Relaxed structures: I4/mmm MoSi2(001) on Cmcm CaSO4(010)

5 cells of MoSi2(001) on 1 of CaSO4(010), with [2-10] along [100]; the film is strained by −2.5% and −2.9% in the plane and +1.5% along its normal. The learned potential PET-MAD placed the film on the substrate, for up to three pairs of terminations. DFT then relaxed up to 6 Å on each side of the interface, with the rest of the substrate held and the rest of the film rigid, and the same atoms of each slab alone.

The interface (12 Ca, 15 Mo, 48 O, 12 S and 30 Si atoms), relaxed in r2SCAN+rVV10:
117
Lattice="6.9452 0 0 0 6.9712 0 0 0 44.8" pbc="T T F"
O 2.242 1.742 6.968
O 4.696 1.746 6.959
S 3.472 1.742 7.765
Ca 6.942 1.737 7.846
O 0 6.422 8.049
O 0.01 4.022 8.054
O 3.478 0.542 8.67
O 3.475 2.939 8.674
S 0.001 5.223 8.896
Ca 3.47 5.225 9.165
O 1.187 5.23 9.806
O 5.753 5.22 9.796
O 1.19 1.741 10.041
O 5.757 1.74 10.042
Ca 3.472 1.741 10.85
S 0.001 1.742 10.918
O 3.473 6.409 11.249
O 3.473 4.044 11.252
O 0.001 0.558 11.804
O 0.002 2.925 11.803
Ca 0 5.228 12.096
S 3.473 5.227 12.142
O 2.284 5.228 13.008
O 4.661 5.228 13.008
O 2.284 1.743 13.142
O 4.661 1.743 13.142
Ca 0 1.743 13.998
S 3.473 1.743 14.015
O 0 4.049 14.341
O 0 6.408 14.341
O 3.473 0.563 14.899
O 3.473 2.922 14.899
S 0 5.228 15.225
Ca 3.473 5.228 15.242
O 1.188 5.228 16.098
O 5.757 5.228 16.098
O 1.188 1.743 16.232
O 5.757 1.743 16.232
S 0 1.743 17.105
Ca 3.473 1.743 17.088
O 3.473 4.049 17.431
O 3.473 6.408 17.431
O 0 0.563 17.989
O 0 2.922 17.989
Ca 0 5.228 18.332
S 3.473 5.228 18.315
O 2.284 5.228 19.189
O 4.661 5.228 19.189
O 2.284 1.743 19.322
O 4.661 1.743 19.322
Ca -0.001 1.743 20.227
S 3.474 1.744 20.194
O 6.928 4.047 20.515
O 6.921 6.411 20.502
O 3.482 0.565 21.09
O 3.478 2.927 21.085
Ca 3.433 5.235 21.388
S 6.911 5.234 21.399
O 1.163 5.243 22.27
O 5.717 5.237 22.263
O 1.219 1.706 22.433
O 5.776 1.747 22.509
Ca 3.501 1.754 23.22
S 0.054 1.742 23.374
O 3.365 4.052 23.575
O 3.361 6.431 23.63
O 0.063 0.547 24.225
O 0.112 2.96 24.182
S 3.577 5.222 24.446
Ca 0.152 5.236 24.533
O 4.87 5.206 25.08
O 2.469 5.197 25.495
Si 4.006 2.363 27.212
Si 1.269 1.027 27.375
Si 6.731 3.762 27.38
Si 2.603 5.146 27.384
Si 5.407 6.593 27.436
Mo 0.533 5.888 28.544
Mo 3.334 0.282 28.586
Mo 1.909 3.077 28.609
Mo 4.672 4.45 28.629
Mo 6.088 1.699 28.665
Si 1.232 0.982 29.907
Si 3.996 2.376 29.89
Si 6.777 3.79 29.91
Si 2.605 5.173 29.935
Si 5.394 6.559 29.924
Si 3.311 0.297 31.243
Si 6.084 1.691 31.239
Si 1.921 3.077 31.241
Si 4.693 4.465 31.24
Si 0.531 5.87 31.247
Mo 1.224 0.989 32.545
Mo 4.003 2.383 32.545
Mo 6.78 3.777 32.545
Mo 2.613 5.171 32.545
Mo 5.392 6.566 32.545
Si 3.307 0.291 33.841
Si 6.085 1.685 33.841
Si 1.918 3.079 33.841
Si 4.696 4.473 33.841
Si 0.529 5.868 33.841
Si 1.225 0.987 35.162
Si 4.003 2.381 35.162
Si 6.782 3.776 35.162
Si 2.614 5.17 35.162
Si 5.392 6.564 35.162
Mo 3.309 0.291 36.412
Mo 6.087 1.685 36.412
Mo 1.92 3.08 36.412
Mo 4.698 4.474 36.412
Mo 0.531 5.868 36.412
Si 1.227 0.987 37.715
Si 4.005 2.382 37.715
Si 6.783 3.776 37.715
Si 2.616 5.17 37.715
Si 5.394 6.564 37.715

The slab of Cmcm CaSO4(010) alone (12 Ca, 48 O and 12 S atoms), relaxed in r2SCAN+rVV10:
72
Lattice="6.9452 0 0 0 6.9712 0 0 0 32" pbc="T T F"
O 2.242 1.742 6.805
O 4.696 1.746 6.796
S 3.472 1.742 7.602
Ca 6.942 1.737 7.683
O 0.01 4.022 7.891
O 0 6.422 7.886
O 3.478 0.542 8.508
O 3.475 2.939 8.511
S 0.001 5.223 8.733
Ca 3.47 5.225 9.002
O 1.187 5.23 9.643
O 5.753 5.22 9.634
O 1.19 1.741 9.879
O 5.757 1.74 9.88
Ca 3.472 1.741 10.687
S 0.001 1.742 10.756
O 3.473 4.044 11.089
O 3.473 6.409 11.086
O 0.001 0.558 11.641
O 0.002 2.925 11.64
Ca 0 5.228 11.934
S 3.473 5.227 11.979
O 2.284 5.228 12.845
O 4.661 5.228 12.845
O 2.284 1.743 12.979
O 4.661 1.743 12.979
Ca 0 1.743 13.835
S 3.473 1.743 13.852
O 0 4.049 14.178
O 0 6.408 14.178
O 3.473 0.563 14.736
O 3.473 2.922 14.736
S 0 5.228 15.062
Ca 3.473 5.228 15.079
O 1.188 5.228 15.935
O 5.757 5.228 15.935
O 1.188 1.743 16.069
O 5.757 1.743 16.069
S 0 1.743 16.942
Ca 3.473 1.743 16.925
O 3.473 4.049 17.268
O 3.473 6.408 17.268
O 0 0.563 17.826
O 0 2.922 17.826
Ca 0 5.228 18.169
S 3.473 5.228 18.152
O 2.284 5.228 19.026
O 4.661 5.228 19.026
O 2.284 1.743 19.159
O 4.661 1.743 19.159
S 3.473 1.743 20.027
Ca 0 1.743 20.065
O 6.944 4.045 20.354
O 0 6.412 20.353
O 3.472 0.562 20.92
O 3.473 2.925 20.919
S 0 5.229 21.239
Ca 3.472 5.229 21.31
O 1.188 5.229 22.117
O 5.756 5.229 22.117
O 1.188 1.746 22.348
O 5.755 1.742 22.352
Ca 3.471 1.744 23
S 0 1.744 23.256
O 3.473 4.033 23.477
O 3.471 6.428 23.476
O 0.004 0.543 24.099
O -0.001 2.945 24.099
Ca 6.944 5.23 24.303
S 3.472 5.231 24.386
O 2.243 5.23 25.186
O 4.7 5.231 25.186

The strained slab of I4/mmm MoSi2(001) alone (15 Mo and 30 Si atoms), relaxed in r2SCAN+rVV10:
45
Lattice="6.9452 0 0 0 6.9712 0 0 0 24" pbc="T T F"
Si 1.371 1.278 6.839
Si 4.149 2.672 6.839
Si 6.927 4.066 6.839
Si 2.76 5.46 6.839
Si 5.538 6.854 6.839
Mo 3.455 0.58 8.066
Mo 6.233 1.974 8.066
Mo 2.066 3.369 8.066
Mo 4.844 4.763 8.066
Mo 0.677 6.157 8.066
Si 1.371 1.277 9.369
Si 4.149 2.672 9.369
Si 6.928 4.066 9.369
Si 2.76 5.46 9.369
Si 5.538 6.854 9.369
Si 3.456 0.58 10.696
Si 6.234 1.974 10.696
Si 2.067 3.368 10.696
Si 4.845 4.763 10.696
Si 0.678 6.157 10.696
Mo 1.373 1.277 12
Mo 4.151 2.671 12
Mo 6.929 4.065 12
Mo 2.762 5.46 12
Mo 5.54 6.854 12
Si 3.456 0.579 13.296
Si 6.234 1.973 13.296
Si 2.067 3.368 13.296
Si 4.845 4.762 13.296
Si 0.678 6.156 13.296
Si 1.374 1.275 14.617
Si 4.152 2.67 14.617
Si 6.93 4.064 14.617
Si 2.763 5.458 14.617
Si 5.541 6.852 14.617
Mo 3.457 0.58 15.867
Mo 6.235 1.974 15.867
Mo 2.068 3.368 15.867
Mo 4.846 4.762 15.867
Mo 0.679 6.156 15.867
Si 1.375 1.276 17.17
Si 4.153 2.67 17.17
Si 6.931 4.064 17.17
Si 2.764 5.458 17.17
Si 5.542 6.853 17.17
